Relaxed crystal structures

K2NiO3 (Imma), relaxed in r2SCAN+U:
{"group": "Imma", "cell": {"a": 5.915, "b": 4.901, "c": 11.67}, "sites": [["K", "4e", 0, 0.25, 0.4001], ["K", "4e", 0, 0.25, 0.7499], ["Ni", "4a", 0, 0, 0], ["O", "4e", 0, 0.25, 0.1243], ["O", "8i", 0.2094, 0.25, 0.9378]]}

Cs2NiO3 (Cmcm), relaxed in r2SCAN+U:
{"group": "Cmcm", "cell": {"a": 9.31, "b": 10.868, "c": 4.959}, "sites": [["Cs", "8g", 0.3012, 0.1424, 0.25], ["Ni", "4a", 0, 0, 0], ["O", "4c", 0, 0.131, 0.25], ["O", "8g", 0.1325, 0.9313, 0.25]]}

Cs2NiO4 (Pnma), relaxed in r2SCAN+U:
{"group": "Pnma", "cell": {"a": 8.403, "b": 6.27, "c": 11.014}, "sites": [["Cs", "4c", 0.6634, 0.25, 0.4069], ["Cs", "4c", 0.9847, 0.25, 0.6931], ["Ni", "4c", 0.2394, 0.25, 0.4179], ["O", "4c", 0.0426, 0.25, 0.4088], ["O", "4c", 0.3015, 0.25, 0.5617], ["O", "8d", 0.3125, 0.0339, 0.35]]}

Ba3NiO4 (P4/mbm), relaxed in r2SCAN+U:
{"group": "P4/mbm", "cell": {"a": 6.916, "c": 6.029}, "sites": [["Ba", "2a", 0, 0, 0], ["Ba", "4h", 0.1617, 0.6617, 0.5], ["Ni", "2d", 0, 0.5, 0], ["O", "8k", 0.359, 0.859, 0.2218]]}

K2Ni(O2)2 (Immm), relaxed in r2SCAN+U:
{"group": "Immm", "cell": {"a": 4.41, "b": 4.563, "c": 12.668}, "sites": [["K", "4i", 0, 0, 0.3406], ["Ni", "2a", 0, 0, 0], ["O", "8l", 0, 0.1606, 0.1326]]}

BaNiO2 (Cmcm), relaxed in r2SCAN+U:
{"group": "Cmcm", "cell": {"a": 4.647, "b": 10.773, "c": 5.547}, "sites": [["Ba", "4c", 0, 0.3183, 0.25], ["Ni", "4c", 0, 0.0048, 0.25], ["O", "8f", 0, 0.1173, -0.0067]]}

RaNiO2 (Cmcm), relaxed in r2SCAN+U:
{"group": "Cmcm", "cell": {"a": 4.875, "b": 10.887, "c": 5.562}, "sites": [["Ra", "4c", 0, 0.3227, 0.25], ["Ni", "4c", 0, 0.0045, 0.25], ["O", "8f", 0, 0.116, -0.0059]]}

K2NiO3 (Pnma), relaxed in r2SCAN+U:
{"group": "Pnma", "cell": {"a": 4.981, "b": 5.884, "c": 11.502}, "sites": [["K", "4c", 0.0748, 0.25, 0.1508], ["K", "4c", 0.0974, 0.25, 0.4943], ["Ni", "4c", 0.2787, 0.25, 0.7512], ["O", "4c", 0.03, 0.25, 0.8751], ["O", "8d", 0.0286, 0.0417, 0.6873]]}
